Relaxed structures: Cu(001) on TeO2(101) (paratellurite structure)

The metal film is strained to fit the substrate, and the learned potential PET-MAD placed it. DFT then relaxed the substrate's upper half and the film's two nearest planes, with the rest of the film rigid.

The substrate's slab alone (48 O and 24 Te atoms), relaxed in r2SCAN+rVV10:
72
Lattice="0 4.7876 0 -18.0154 0 0 0 0 29.3629" pbc="T T F"
O -14.06 0.873 5.5
O -5.053 0.873 5.5
Te -15.812 0.039 5.586
Te -6.805 0.039 5.586
O -17.869 4.063 5.708
O -8.861 4.063 5.708
O -11.336 0.701 5.995
O -2.329 0.701 5.995
Te -12.598 2.063 6.303
Te -3.59 2.063 6.303
O -16.549 1.398 6.652
O -7.541 1.398 6.652
O -15.142 3.712 7.035
O -6.134 3.712 7.035
Te -9.895 4.584 7.188
Te -0.887 4.584 7.188
O -11.14 3.184 7.422
O -2.133 3.184 7.422
O -13.248 1.671 8.042
O -4.24 1.671 8.042
Te -15.962 2.504 8.329
Te -6.954 2.504 8.329
O -17.707 3.139 8.345
O -8.699 3.139 8.345
Te -12.892 0.102 9.475
Te -3.885 0.102 9.475
O -11.11 0.656 9.65
O -2.103 0.656 9.65
O -15.546 4.107 9.624
O -6.538 4.107 9.624
O -17.518 1.106 10.205
O -8.51 1.106 10.205
Te -9.977 2.279 10.493
Te -0.969 2.279 10.493
O -13.779 1.241 10.691
O -4.771 1.241 10.691
O -12.429 3.656 11.154
O -3.424 3.657 11.153
Te -16.208 4.655 11.335
Te -7.201 4.656 11.335
O -17.692 3.499 11.61
O -8.685 3.501 11.609
O -10.658 1.709 12.18
O -1.653 1.71 12.179
O -15.102 3.036 12.157
O -6.096 3.037 12.154
Te -13.311 2.491 12.339
Te -4.306 2.49 12.337
Te -10.248 0.109 13.474
Te -1.247 0.109 13.47
O -17.516 0.736 13.473
O -8.498 0.731 13.473
O -3.981 4.049 13.779
O -12.983 4.05 13.78
O -15.079 0.789 14.402
O -6.043 0.836 14.385
Te -16.329 2.186 14.633
Te -7.322 2.204 14.625
O -11.075 1.316 14.764
O -2.078 1.314 14.76
O -9.685 3.786 15.157
O -0.687 3.784 15.153
Te -13.626 4.445 15.517
Te -4.619 4.459 15.514
O -14.899 3.094 15.832
O -5.922 3.14 15.836
O -17.37 1.668 16.106
O -8.351 1.667 16.1
Te -10.415 2.422 16.219
Te -1.419 2.421 16.215
O -12.173 3.244 16.315
O -3.18 3.237 16.312

The substrate's slab alone (48 O and 24 Te atoms), relaxed in r2SCAN+rVV10:
72
Lattice="0 4.7876 0 -18.0154 0 0 0 0 29.3629" pbc="T T F"
O -14.06 0.873 5.5
O -5.053 0.873 5.5
Te -15.812 0.039 5.586
Te -6.805 0.039 5.586
O -17.869 4.063 5.708
O -8.861 4.063 5.708
O -11.336 0.701 5.995
O -2.329 0.701 5.995
Te -12.598 2.063 6.303
Te -3.59 2.063 6.303
O -16.549 1.398 6.652
O -7.541 1.398 6.652
O -15.142 3.712 7.035
O -6.134 3.712 7.035
Te -9.895 4.584 7.188
Te -0.887 4.584 7.188
O -11.14 3.184 7.422
O -2.133 3.184 7.422
O -13.248 1.671 8.042
O -4.24 1.671 8.042
Te -15.962 2.504 8.329
Te -6.954 2.504 8.329
O -17.707 3.139 8.345
O -8.699 3.139 8.345
Te -12.892 0.102 9.475
Te -3.885 0.102 9.475
O -11.11 0.656 9.65
O -2.103 0.656 9.65
O -15.546 4.107 9.624
O -6.538 4.107 9.624
O -17.518 1.106 10.205
O -8.51 1.106 10.205
Te -9.977 2.279 10.493
Te -0.969 2.279 10.493
O -13.779 1.241 10.691
O -4.771 1.241 10.691
O -12.428 3.659 11.153
O -3.421 3.659 11.153
Te -16.21 4.657 11.335
Te -7.202 4.657 11.335
O -17.692 3.5 11.61
O -8.684 3.5 11.61
O -10.664 1.711 12.178
O -1.656 1.711 12.178
O -15.099 3.039 12.158
O -6.091 3.039 12.158
Te -13.31 2.49 12.337
Te -4.302 2.49 12.337
Te -10.252 0.112 13.474
Te -1.244 0.112 13.474
O -17.514 0.743 13.464
O -8.506 0.743 13.464
O -12.974 4.047 13.782
O -3.966 4.047 13.782
O -15.077 0.782 14.394
O -6.07 0.782 14.394
Te -16.32 2.184 14.627
Te -7.313 2.184 14.627
O -11.075 1.319 14.767
O -2.067 1.319 14.767
O -9.675 3.788 15.152
O -0.668 3.788 15.152
Te -13.622 4.447 15.517
Te -4.614 4.447 15.517
O -14.888 3.089 15.829
O -5.88 3.089 15.829
O -17.359 1.665 16.101
O -8.351 1.665 16.101
Te -10.408 2.429 16.22
Te -1.4 2.429 16.22
O -12.162 3.257 16.32
O -3.154 3.257 16.32

The strained film alone (56 Cu atoms), relaxed in r2SCAN+rVV10:
56
Lattice="0 4.7876 0 -18.0154 0 0 0 0 29.3629" pbc="T T F"
Cu -17.025 1.392 18.456
Cu -14.451 1.392 18.456
Cu -11.878 1.392 18.456
Cu -9.304 1.392 18.456
Cu -6.731 1.392 18.456
Cu -4.157 1.392 18.456
Cu -1.583 1.392 18.456
Cu -17.025 3.786 18.456
Cu -14.451 3.786 18.456
Cu -11.878 3.786 18.456
Cu -9.304 3.786 18.456
Cu -6.731 3.786 18.456
Cu -4.157 3.786 18.456
Cu -1.583 3.786 18.456
Cu -15.739 0.195 20.228
Cu -13.165 0.195 20.228
Cu -10.592 0.195 20.228
Cu -8.018 0.195 20.228
Cu -5.444 0.195 20.228
Cu -2.871 0.195 20.228
Cu -0.297 0.195 20.228
Cu -15.739 2.589 20.228
Cu -13.165 2.589 20.228
Cu -10.592 2.589 20.228
Cu -8.018 2.589 20.228
Cu -5.444 2.589 20.228
Cu -2.871 2.589 20.228
Cu -0.297 2.589 20.228
Cu -17.026 1.393 22.068
Cu -14.453 1.393 22.068
Cu -11.879 1.393 22.068
Cu -9.305 1.393 22.068
Cu -6.732 1.393 22.068
Cu -4.158 1.393 22.068
Cu -1.585 1.393 22.068
Cu -17.026 3.787 22.068
Cu -14.453 3.787 22.068
Cu -11.879 3.787 22.068
Cu -9.305 3.787 22.068
Cu -6.732 3.787 22.068
Cu -4.158 3.787 22.068
Cu -1.585 3.787 22.068
Cu -15.739 0.196 23.849
Cu -13.166 0.196 23.849
Cu -10.592 0.196 23.849
Cu -8.019 0.196 23.849
Cu -5.445 0.196 23.849
Cu -2.871 0.196 23.849
Cu -0.298 0.196 23.849
Cu -15.739 2.59 23.849
Cu -13.166 2.59 23.849
Cu -10.592 2.59 23.849
Cu -8.019 2.59 23.849
Cu -5.445 2.59 23.849
Cu -2.871 2.59 23.849
Cu -0.298 2.59 23.849
